Relaxed structures from a DFT study of Mg on Ru's site at the basal ⟨a⟩ edge dislocation in Ru (P63/mmc)

They can include metastable forms and reference structures, such as a clean host or a free molecule. Learned potentials proposed many of the starting structures, and made any amorphous part.

The defect in the dipole's cell (MgRu743), relaxed in PBEsol with the first 500 atoms held:
744
Lattice="41.8698 0 0 0.0729 25.5336 2.3305 0 0 9.3219" pbc="T T T"
Ru 9.901 5.577 0.554
Ru 4.471 1.298 0.74
Ru 15.733 1.311 0.733
Ru 7.262 1.406 0.698
Ru 10.095 1.443 0.69
Ru 12.938 1.419 0.696
Ru 4.173 5.471 0.749
Ru 16.022 5.474 0.738
Ru 7.103 5.578 0.681
Ru 13.245 5.621 0.669
Ru 26.88 0.746 0.822
Ru 29.653 0.678 0.839
Ru 32.44 0.684 0.839
Ru 35.215 0.752 0.82
Ru 24.102 0.865 0.804
Ru 37.989 0.869 0.803
Ru 21.319 1.009 0.784
Ru 40.768 1.008 0.784
Ru 1.676 1.15 0.764
Ru 18.534 1.159 0.763
Ru 29.698 4.915 0.788
Ru 32.416 4.92 0.789
Ru 26.981 4.971 0.786
Ru 35.134 4.976 0.785
Ru 24.264 5.072 0.781
Ru 37.849 5.077 0.781
Ru 21.541 5.201 0.775
Ru 40.57 5.202 0.775
Ru 1.43 5.335 0.768
Ru 18.815 5.339 0.767
Ru 8.628 3.496 1.405
Ru 11.547 3.532 1.365
Ru 0.19 3.17 1.537
Ru 20.036 3.173 1.536
Ru 2.963 3.311 1.514
Ru 17.249 3.324 1.504
Ru 5.788 3.47 1.456
Ru 14.428 3.473 1.461
Ru 36.436 7.144 1.549
Ru 38.963 11.541 1.546
Ru 28.304 2.821 1.577
Ru 31.051 2.791 1.58
Ru 33.801 2.825 1.576
Ru 25.554 2.906 1.566
Ru 36.548 2.911 1.566
Ru 22.799 3.031 1.552
Ru 39.3 3.033 1.553
Ru 39.115 7.257 1.551
Ru 20.35 7.39 1.56
Ru 41.782 7.389 1.557
Ru 2.553 7.53 1.575
Ru 17.712 7.539 1.58
Ru 5.15 7.698 1.622
Ru 15.136 7.723 1.636
Ru 41.578 11.687 1.561
Ru 2.316 11.837 1.58
Ru 17.971 11.848 1.583
Ru 4.92 11.984 1.602
Ru 15.368 11.998 1.605
Ru 7.533 12.089 1.621
Ru 10.146 12.115 1.636
Ru 12.755 12.094 1.623
Ru 41.43 16 1.55
Ru 2.19 16.139 1.56
Ru 4.835 16.262 1.568
Ru 7.493 16.35 1.574
Ru 15.468 16.273 1.569
Ru 10.153 16.38 1.577
Ru 12.812 16.356 1.575
Ru 7.663 7.888 1.708
Ru 12.62 7.874 1.74
Ru 10.159 7.818 1.769
Ru 11.422 5.6 2.842
Ru 8.68 5.588 2.918
Ru 8.665 1.425 3.028
Ru 11.523 1.447 3.008
Ru 14.332 1.374 3.049
Ru 5.598 5.536 3.048
Ru 25.491 0.802 3.143
Ru 36.601 0.806 3.144
Ru 22.711 0.936 3.125
Ru 39.378 0.937 3.123
Ru 0.287 1.079 3.105
Ru 19.927 1.083 3.104
Ru 3.072 1.224 3.084
Ru 17.135 1.235 3.081
Ru 5.876 1.366 3.051
Ru 31.057 4.91 3.119
Ru 33.775 4.941 3.117
Ru 25.622 5.018 3.114
Ru 36.492 5.023 3.114
Ru 22.904 5.135 3.109
Ru 39.209 5.138 3.109
Ru 0.062 5.268 3.103
Ru 20.179 5.269 3.102
Ru 2.804 5.402 3.094
Ru 17.424 5.408 3.087
Ru 14.637 5.551 3.055
Ru 39.031 9.393 3.096
Ru 41.662 9.532 3.106
Ru 2.405 9.682 3.123
Ru 17.877 9.694 3.126
Ru 41.514 13.845 3.095
Ru 2.259 13.991 3.11
Ru 4.883 14.128 3.126
Ru 15.413 14.139 3.127
Ru 7.516 14.218 3.138
Ru 12.781 14.225 3.141
Ru 10.149 14.255 3.145
Ru 41.309 18.143 3.099
Ru 2.106 18.274 3.105
Ru 18.208 18.285 3.106
Ru 4.784 18.389 3.108
Ru 15.529 18.399 3.109
Ru 7.47 18.469 3.11
Ru 10.157 18.503 3.111
Ru 12.845 18.476 3.11
Ru 38.25 22.219 3.148
Ru 41.029 22.362 3.119
Ru 1.918 22.499 3.104
Ru 18.419 22.509 3.104
Ru 4.67 22.621 3.091
Ru 15.664 22.633 3.09
Ru 7.418 22.709 3.08
Ru 10.166 22.745 3.076
Ru 12.916 22.717 3.08
Ru 28.269 0.706 3.165
Ru 31.045 0.668 3.172
Ru 33.83 0.711 3.159
Ru 4.992 9.849 3.151
Ru 15.295 9.866 3.158
Ru 7.577 9.971 3.202
Ru 10.145 9.992 3.228
Ru 12.716 9.982 3.209
Ru 10.095 3.496 3.707
Ru 12.965 3.523 3.729
Ru 4.374 3.387 3.818
Ru 15.847 3.402 3.819
Ru 7.219 3.535 3.766
Ru 6.004 24.78 3.836
Ru 14.339 24.794 3.835
Ru 8.776 24.852 3.818
Ru 11.563 24.857 3.816
Ru 29.679 2.797 3.911
Ru 32.426 2.8 3.909
Ru 26.929 2.857 3.902
Ru 35.174 2.863 3.902
Ru 24.178 2.965 3.89
Ru 37.924 2.969 3.89
Ru 21.42 3.101 3.875
Ru 40.679 3.101 3.876
Ru 1.574 3.241 3.858
Ru 18.645 3.248 3.851
Ru 35.094 7.098 3.878
Ru 37.776 7.198 3.88
Ru 21.679 7.32 3.885
Ru 40.451 7.322 3.884
Ru 1.236 7.458 3.894
Ru 19.028 7.463 3.896
Ru 3.858 7.61 3.922
Ru 16.419 7.627 3.931
Ru 40.271 11.614 3.884
Ru 1.012 11.762 3.901
Ru 3.618 11.914 3.922
Ru 16.671 11.926 3.925
Ru 6.225 12.043 3.942
Ru 14.065 12.057 3.946
Ru 40.121 15.926 3.873
Ru 0.873 16.07 3.886
Ru 3.511 16.205 3.895
Ru 16.792 16.215 3.895
Ru 6.163 16.311 3.901
Ru 14.141 16.321 3.902
Ru 8.823 16.374 3.906
Ru 11.482 16.376 3.906
Ru 39.795 20.197 3.889
Ru 0.649 20.329 3.881
Ru 3.369 20.455 3.876
Ru 16.955 20.466 3.876
Ru 6.086 20.557 3.871
Ru 8.803 20.618 3.868
Ru 11.521 20.618 3.868
Ru 14.239 20.567 3.871
Ru 36.747 24.236 3.919
Ru 39.541 24.381 3.892
Ru 0.451 24.524 3.873
Ru 19.899 24.53 3.872
Ru 3.228 24.663 3.855
Ru 17.116 24.674 3.852
Ru 6.408 7.809 3.983
Ru 13.884 7.835 4.021
Ru 8.841 12.116 3.961
Ru 11.449 12.112 3.962
Ru 8.9 7.882 4.086
Ru 11.399 7.853 4.086
Ru 10.269 5.571 5.209
Ru 13.051 5.58 5.301
Ru 21.319 1.009 5.445
Ru 40.768 1.008 5.445
Ru 1.677 1.151 5.426
Ru 18.533 1.158 5.423
Ru 4.471 1.296 5.399
Ru 15.732 1.314 5.398
Ru 7.263 1.408 5.362
Ru 10.099 1.441 5.35
Ru 12.938 1.415 5.354
Ru 29.699 4.918 5.45
Ru 32.417 4.917 5.449
Ru 26.981 4.971 5.446
Ru 35.133 4.976 5.447
Ru 24.264 5.072 5.442
Ru 37.85 5.078 5.442
Ru 21.542 5.2 5.436
Ru 40.57 5.203 5.437
Ru 1.424 5.335 5.429
Ru 18.805 5.34 5.428
Ru 4.2 5.466 5.408
Ru 16.055 5.485 5.403
Ru 6.974 5.611 5.356
Ru 37.711 9.328 5.423
Ru 40.349 9.462 5.431
Ru 1.101 9.605 5.444
Ru 19.177 9.613 5.447
Ru 40.21 13.77 5.416
Ru 0.951 13.918 5.433
Ru 3.57 14.062 5.449
Ru 39.986 18.074 5.423
Ru 0.77 18.21 5.434
Ru 3.444 18.335 5.437
Ru 16.87 18.346 5.438
Ru 6.126 18.435 5.439
Ru 14.188 18.442 5.44
Ru 8.813 18.493 5.441
Ru 11.502 18.498 5.441
Ru 0.54 22.431 5.442
Ru 19.799 22.439 5.442
Ru 3.295 22.563 5.428
Ru 17.041 22.574 5.428
Ru 6.044 22.671 5.416
Ru 8.793 22.734 5.408
Ru 11.54 22.739 5.406
Ru 14.29 22.681 5.415
Ru 26.879 0.745 5.482
Ru 29.655 0.68 5.501
Ru 32.442 0.682 5.499
Ru 35.215 0.753 5.481
Ru 24.102 0.865 5.465
Ru 37.99 0.869 5.463
Ru 3.703 9.761 5.466
Ru 16.585 9.782 5.469
Ru 6.28 9.925 5.505
Ru 14.003 9.938 5.516
Ru 16.725 14.076 5.45
Ru 6.198 14.183 5.463
Ru 8.833 14.246 5.474
Ru 14.098 14.19 5.466
Ru 11.465 14.251 5.474
Ru 39.644 22.291 5.46
Ru 8.864 9.995 5.552
Ru 11.425 9.997 5.553
Ru 8.654 3.524 6.037
Ru 5.778 3.46 6.131
Ru 11.563 3.492 6.06
Ru 14.411 3.491 6.104
Ru 10.173 24.868 6.145
Ru 28.303 2.821 6.237
Ru 31.052 2.791 6.241
Ru 33.8 2.825 6.238
Ru 25.555 2.905 6.227
Ru 36.549 2.911 6.227
Ru 22.8 3.03 6.213
Ru 39.301 3.033 6.214
Ru 0.189 3.17 6.199
Ru 20.034 3.174 6.195
Ru 2.968 3.313 6.171
Ru 17.253 3.323 6.17
Ru 36.436 7.144 6.209
Ru 39.115 7.258 6.212
Ru 20.35 7.39 6.219
Ru 41.782 7.389 6.219
Ru 2.556 7.528 6.234
Ru 17.717 7.541 6.242
Ru 38.963 11.541 6.207
Ru 41.578 11.687 6.222
Ru 2.316 11.837 6.241
Ru 17.971 11.849 6.244
Ru 41.43 15.999 6.211
Ru 2.19 16.139 6.221
Ru 4.835 16.262 6.229
Ru 7.493 16.349 6.235
Ru 15.468 16.273 6.23
Ru 10.152 16.38 6.238
Ru 12.812 16.356 6.235
Ru 38.414 20.13 6.224
Ru 41.158 20.264 6.215
Ru 2.01 20.394 6.209
Ru 18.316 20.404 6.209
Ru 4.727 20.509 6.204
Ru 15.597 20.52 6.204
Ru 7.445 20.594 6.2
Ru 10.162 20.626 6.198
Ru 12.879 20.6 6.2
Ru 38.146 24.308 6.234
Ru 21.291 24.456 6.213
Ru 40.931 24.453 6.213
Ru 1.84 24.595 6.194
Ru 18.507 24.604 6.193
Ru 4.617 24.726 6.174
Ru 15.727 24.736 6.174
Ru 7.388 24.823 6.159
Ru 12.949 24.831 6.153
Ru 5.148 7.696 6.282
Ru 15.139 7.734 6.302
Ru 4.92 11.984 6.263
Ru 15.369 11.998 6.266
Ru 7.533 12.088 6.28
Ru 10.145 12.115 6.297
Ru 12.755 12.094 6.286
Ru 35.341 24.166 6.268
Ru 10.139 7.82 6.431
Ru 7.669 7.877 6.381
Ru 12.633 7.89 6.387
Ru 8.727 5.606 7.514
Ru 11.46 5.591 7.553
Ru 3.073 1.223 7.745
Ru 17.135 1.237 7.741
Ru 5.872 1.363 7.715
Ru 8.673 1.441 7.674
Ru 11.529 1.432 7.689
Ru 14.325 1.382 7.705
Ru 5.578 5.539 7.727
Ru 14.614 5.551 7.693
Ru 7.418 22.709 7.742
Ru 10.167 22.744 7.737
Ru 12.915 22.716 7.74
Ru 28.265 0.705 7.822
Ru 31.051 0.667 7.833
Ru 33.826 0.711 7.824
Ru 25.493 0.8 7.807
Ru 36.601 0.808 7.803
Ru 22.712 0.935 7.785
Ru 39.378 0.937 7.785
Ru 0.286 1.079 7.766
Ru 19.926 1.083 7.765
Ru 31.057 4.91 7.78
Ru 33.775 4.941 7.779
Ru 25.622 5.018 7.775
Ru 36.492 5.023 7.775
Ru 22.904 5.135 7.77
Ru 39.209 5.138 7.77
Ru 0.06 5.268 7.764
Ru 20.178 5.269 7.763
Ru 2.807 5.401 7.752
Ru 17.427 5.41 7.752
Ru 39.031 9.393 7.757
Ru 41.662 9.532 7.768
Ru 2.405 9.682 7.783
Ru 17.878 9.694 7.788
Ru 4.992 9.846 7.812
Ru 15.296 9.871 7.82
Ru 41.515 13.844 7.756
Ru 2.259 13.991 7.771
Ru 4.883 14.127 7.786
Ru 15.413 14.14 7.789
Ru 7.516 14.219 7.8
Ru 12.781 14.225 7.801
Ru 10.149 14.255 7.806
Ru 41.309 18.143 7.761
Ru 2.105 18.275 7.767
Ru 18.207 18.285 7.767
Ru 4.785 18.389 7.769
Ru 15.53 18.399 7.77
Ru 7.469 18.47 7.771
Ru 10.158 18.503 7.772
Ru 12.845 18.476 7.771
Ru 38.255 22.221 7.804
Ru 41.028 22.362 7.781
Ru 1.919 22.499 7.765
Ru 18.419 22.508 7.765
Ru 4.671 22.622 7.751
Ru 15.664 22.633 7.752
Ru 7.572 9.978 7.861
Ru 10.147 9.992 7.889
Ru 12.711 9.979 7.872
Ru 7.233 3.523 8.403
Ru 10.09 3.501 8.373
Ru 12.978 3.547 8.415
Ru 21.419 3.101 8.536
Ru 40.678 3.101 8.538
Ru 1.576 3.241 8.517
Ru 18.647 3.249 8.515
Ru 4.365 3.387 8.488
Ru 15.836 3.402 8.469
Ru 35.094 7.1 8.539
Ru 37.776 7.197 8.541
Ru 21.679 7.32 8.545
Ru 40.451 7.322 8.545
Ru 40.271 11.614 8.545
Ru 40.12 15.926 8.534
Ru 0.873 16.071 8.547
Ru 39.789 20.197 8.549
Ru 0.649 20.33 8.542
Ru 3.37 20.455 8.537
Ru 16.956 20.466 8.537
Ru 6.086 20.557 8.532
Ru 8.803 20.615 8.529
Ru 11.521 20.622 8.529
Ru 14.238 20.566 8.532
Ru 0.45 24.524 8.534
Ru 19.899 24.531 8.533
Ru 3.229 24.663 8.515
Ru 17.116 24.675 8.513
Ru 6.003 24.781 8.498
Ru 8.778 24.85 8.479
Ru 14.338 24.793 8.495
Ru 11.565 24.858 8.479
Ru 29.678 2.797 8.571
Ru 32.425 2.8 8.572
Ru 26.929 2.857 8.563
Ru 35.175 2.863 8.563
Ru 24.178 2.964 8.551
Ru 37.923 2.969 8.551
Ru 1.237 7.458 8.554
Ru 19.03 7.463 8.559
Ru 3.858 7.607 8.583
Ru 16.42 7.631 8.595
Ru 1.012 11.762 8.562
Ru 3.618 11.912 8.583
Ru 16.671 11.928 8.587
Ru 6.224 12.047 8.604
Ru 8.841 12.112 8.62
Ru 11.449 12.118 8.625
Ru 14.064 12.053 8.607
Ru 3.511 16.204 8.556
Ru 16.792 16.216 8.557
Ru 6.163 16.312 8.562
Ru 14.141 16.32 8.564
Ru 8.823 16.373 8.567
Ru 11.483 16.377 8.567
Ru 36.747 24.234 8.578
Ru 39.541 24.382 8.554
Ru 6.411 7.811 8.66
Ru 13.888 7.837 8.66
Ru 8.905 7.877 8.739
Ru 11.405 7.865 8.753
Ru 37.71 9.328 10.084
Ru 40.349 9.461 10.092
Ru 1.102 9.605 10.105
Ru 19.177 9.613 10.107
Ru 3.701 9.763 10.126
Ru 16.581 9.779 10.133
Ru 40.21 13.77 10.077
Ru 0.951 13.918 10.094
Ru 3.57 14.063 10.11
Ru 16.725 14.075 10.112
Ru 6.198 14.181 10.124
Ru 8.833 14.248 10.134
Ru 11.465 14.249 10.136
Ru 14.098 14.192 10.126
Ru 39.985 18.074 10.086
Ru 0.77 18.21 10.094
Ru 3.444 18.335 10.098
Ru 16.87 18.346 10.099
Ru 6.126 18.434 10.101
Ru 14.188 18.444 10.101
Ru 8.813 18.495 10.102
Ru 11.502 18.497 10.102
Ru 39.642 22.291 10.123
Ru 0.54 22.431 10.102
Ru 19.8 22.439 10.104
Ru 3.295 22.563 10.089
Ru 17.041 22.575 10.089
Ru 6.044 22.671 10.077
Ru 8.793 22.735 10.068
Ru 11.541 22.739 10.069
Ru 14.289 22.68 10.076
Ru 6.283 9.923 10.167
Ru 14.004 9.938 10.177
Ru 8.863 10.001 10.21
Ru 11.424 9.991 10.218
Ru 4.617 24.724 10.837
Ru 15.725 24.739 10.833
Ru 7.392 24.823 10.816
Ru 12.953 24.833 10.817
Ru 10.167 24.869 10.807
Ru 38.411 20.131 10.888
Ru 41.159 20.264 10.876
Ru 2.01 20.394 10.87
Ru 18.316 20.404 10.87
Ru 4.728 20.509 10.865
Ru 15.597 20.52 10.865
Ru 7.445 20.593 10.861
Ru 10.162 20.626 10.859
Ru 12.88 20.6 10.861
Ru 35.346 24.169 10.926
Ru 38.145 24.309 10.896
Ru 21.292 24.456 10.874
Ru 40.932 24.453 10.874
Ru 1.84 24.595 10.855
Ru 18.506 24.604 10.854
Ru 31.061 15.549 1.421
Ru 31.063 7.028 1.546
Ru 25.69 7.133 1.549
Ru 28.375 7.067 1.546
Ru 33.751 7.065 1.547
Ru 28.437 11.316 1.514
Ru 31.076 11.271 1.512
Ru 33.704 11.315 1.516
Ru 25.801 11.385 1.53
Ru 36.337 11.408 1.53
Ru 23.184 11.531 1.544
Mg 28.52 15.553 1.452
Ru 33.63 15.558 1.45
Ru 25.92 15.657 1.493
Ru 36.22 15.689 1.503
Ru 23.356 15.837 1.525
Ru 38.815 15.851 1.534
Ru 20.739 16.003 1.548
Ru 23.013 7.252 1.551
Ru 20.574 11.69 1.562
Ru 18.111 16.15 1.561
Ru 31.057 17.669 2.893
Ru 33.541 17.663 2.932
Ru 28.555 17.752 2.908
Ru 28.458 13.386 3.046
Ru 31.06 13.429 3.013
Ru 33.682 13.447 3.035
Ru 25.856 13.537 3.046
Ru 26.05 17.756 2.999
Ru 36.066 17.837 3.035
Ru 28.34 4.934 3.118
Ru 28.408 9.177 3.083
Ru 31.067 9.159 3.078
Ru 33.728 9.186 3.082
Ru 25.752 9.267 3.087
Ru 36.385 9.272 3.088
Ru 23.108 9.386 3.095
Ru 20.482 9.534 3.107
Ru 36.296 13.551 3.052
Ru 23.248 13.683 3.072
Ru 38.904 13.696 3.076
Ru 20.645 13.847 3.092
Ru 18.034 14.001 3.112
Ru 23.498 17.997 3.078
Ru 38.663 18.003 3.083
Ru 20.869 18.148 3.098
Ru 23.971 22.212 3.149
Ru 21.187 22.364 3.123
Ru 26.832 22.026 3.225
Ru 35.443 22.074 3.189
Ru 32.573 22.011 3.279
Ru 29.692 22.07 3.272
Ru 29.759 11.274 3.846
Ru 32.385 11.293 3.839
Ru 32.35 15.541 3.758
Ru 27.2 15.597 3.816
Ru 29.786 15.556 3.773
Ru 34.934 15.611 3.81
Ru 24.625 15.746 3.846
Ru 37.514 15.772 3.85
Ru 29.719 7.033 3.876
Ru 32.406 7.042 3.876
Ru 27.032 7.088 3.877
Ru 24.351 7.191 3.879
Ru 27.116 11.332 3.857
Ru 35.021 11.353 3.853
Ru 24.493 11.461 3.865
Ru 37.65 11.472 3.868
Ru 21.878 11.611 3.883
Ru 19.272 11.769 3.903
Ru 22.041 15.923 3.871
Ru 19.427 16.078 3.886
Ru 25.167 20.043 3.915
Ru 37.02 20.066 3.909
Ru 22.421 20.2 3.889
Ru 19.678 20.338 3.882
Ru 25.492 24.218 3.921
Ru 22.687 24.379 3.895
Ru 34.235 19.927 3.966
Ru 28.282 24.123 3.967
Ru 31.134 24.102 3.971
Ru 33.956 24.127 3.956
Ru 28.295 19.962 4.063
Ru 31.018 19.963 4.108
Ru 29.81 17.691 5.232
Ru 32.311 17.664 5.206
Ru 27.333 17.715 5.26
Ru 34.806 17.726 5.334
Ru 27.078 9.21 5.416
Ru 29.739 9.157 5.412
Ru 32.399 9.162 5.41
Ru 35.057 9.224 5.415
Ru 24.427 9.32 5.421
Ru 21.793 9.459 5.431
Ru 29.77 13.424 5.351
Ru 32.375 13.422 5.352
Ru 27.152 13.474 5.371
Ru 34.993 13.493 5.374
Ru 24.55 13.608 5.392
Ru 37.601 13.62 5.395
Ru 21.947 13.766 5.413
Ru 19.34 13.925 5.434
Ru 24.798 17.908 5.387
Ru 37.359 17.924 5.394
Ru 22.193 18.074 5.419
Ru 19.541 18.218 5.433
Ru 25.376 22.13 5.5
Ru 36.846 22.145 5.5
Ru 22.576 22.29 5.468
Ru 28.256 22.033 5.601
Ru 31.138 22.043 5.609
Ru 34.005 22.003 5.554
Ru 31.063 15.546 6.083
Ru 28.497 15.554 6.096
Ru 33.638 15.565 6.113
Ru 31.063 7.032 6.206
Ru 25.691 7.137 6.208
Ru 28.375 7.058 6.209
Ru 33.751 7.065 6.207
Ru 23.012 7.252 6.212
Ru 28.438 11.313 6.175
Ru 31.071 11.279 6.17
Ru 33.704 11.318 6.177
Ru 25.806 11.393 6.188
Ru 36.337 11.406 6.191
Ru 23.185 11.534 6.205
Ru 20.575 11.69 6.223
Ru 25.932 15.669 6.16
Ru 36.225 15.686 6.164
Ru 23.341 15.839 6.19
Ru 38.815 15.851 6.194
Ru 20.738 16.003 6.209
Ru 18.111 16.149 6.222
Ru 23.797 20.13 6.232
Ru 21.041 20.269 6.215
Ru 24.085 24.302 6.237
Ru 26.584 19.987 6.271
Ru 35.622 19.997 6.271
Ru 29.703 24.094 6.313
Ru 32.555 24.114 6.291
Ru 26.882 24.167 6.27
Ru 29.799 19.959 6.448
Ru 32.562 19.951 6.404
Ru 31.058 17.712 7.524
Ru 28.581 17.658 7.563
Ru 33.555 17.651 7.611
Ru 28.408 9.186 7.742
Ru 31.069 9.151 7.738
Ru 33.727 9.185 7.743
Ru 25.75 9.258 7.747
Ru 36.385 9.272 7.749
Ru 28.463 13.448 7.698
Ru 31.068 13.421 7.679
Ru 33.683 13.448 7.693
Ru 25.851 13.533 7.711
Ru 36.298 13.55 7.715
Ru 23.249 13.688 7.732
Ru 38.904 13.696 7.737
Ru 26.074 17.811 7.686
Ru 36.068 17.833 7.695
Ru 23.504 17.996 7.733
Ru 38.666 18.001 7.743
Ru 28.34 4.937 7.778
Ru 23.108 9.386 7.756
Ru 20.482 9.534 7.768
Ru 20.645 13.847 7.754
Ru 18.034 14.002 7.773
Ru 20.869 18.148 7.758
Ru 23.975 22.213 7.817
Ru 21.183 22.365 7.783
Ru 32.592 22.045 7.914
Ru 26.794 22.069 7.859
Ru 35.434 22.065 7.861
Ru 29.689 22.003 7.959
Ru 32.348 15.536 8.427
Ru 27.212 15.607 8.437
Ru 29.793 15.561 8.398
Ru 29.719 7.033 8.537
Ru 32.407 7.039 8.537
Ru 27.033 7.088 8.538
Ru 24.35 7.189 8.54
Ru 27.121 11.333 8.503
Ru 29.756 11.274 8.493
Ru 32.387 11.295 8.503
Ru 35.021 11.355 8.514
Ru 24.493 11.462 8.527
Ru 37.651 11.471 8.529
Ru 21.879 11.611 8.545
Ru 34.932 15.612 8.47
Ru 24.642 15.755 8.506
Ru 37.516 15.77 8.513
Ru 22.044 15.924 8.531
Ru 19.429 16.078 8.547
Ru 19.68 20.338 8.543
Ru 19.272 11.768 8.564
Ru 27.994 19.928 8.632
Ru 34.119 19.963 8.637
Ru 25.209 20.065 8.582
Ru 37.046 20.061 8.569
Ru 22.407 20.198 8.551
Ru 28.286 24.117 8.625
Ru 31.127 24.096 8.628
Ru 33.96 24.132 8.62
Ru 25.486 24.23 8.588
Ru 22.686 24.378 8.555
Ru 31.322 19.938 8.771
Ru 29.825 17.856 9.796
Ru 32.295 17.647 9.905
Ru 27.158 13.423 10.028
Ru 29.769 13.362 10.004
Ru 32.372 13.424 10.019
Ru 34.993 13.491 10.035
Ru 27.368 17.738 9.988
Ru 34.798 17.73 9.975
Ru 24.807 17.901 10.029
Ru 27.079 9.213 10.074
Ru 29.737 9.157 10.07
Ru 32.399 9.16 10.071
Ru 35.058 9.222 10.076
Ru 24.426 9.316 10.082
Ru 21.792 9.458 10.092
Ru 24.55 13.601 10.05
Ru 37.6 13.622 10.057
Ru 21.947 13.769 10.076
Ru 19.341 13.925 10.094
Ru 37.358 17.925 10.058
Ru 22.194 18.073 10.081
Ru 19.543 18.218 10.094
Ru 22.573 22.288 10.125
Ru 28.246 21.985 10.233
Ru 33.993 22.016 10.233
Ru 25.386 22.137 10.175
Ru 36.855 22.145 10.153
Ru 31.15 22.042 10.262
Ru 35.633 19.997 10.914
Ru 23.799 20.124 10.887
Ru 21.042 20.268 10.876
Ru 26.897 24.15 10.94
Ru 24.084 24.299 10.9
Ru 26.585 19.98 10.953
Ru 29.694 24.105 10.95
Ru 32.553 24.1 10.966
Ru 32.574 19.939 11.093
Ru 29.81 19.971 11.126
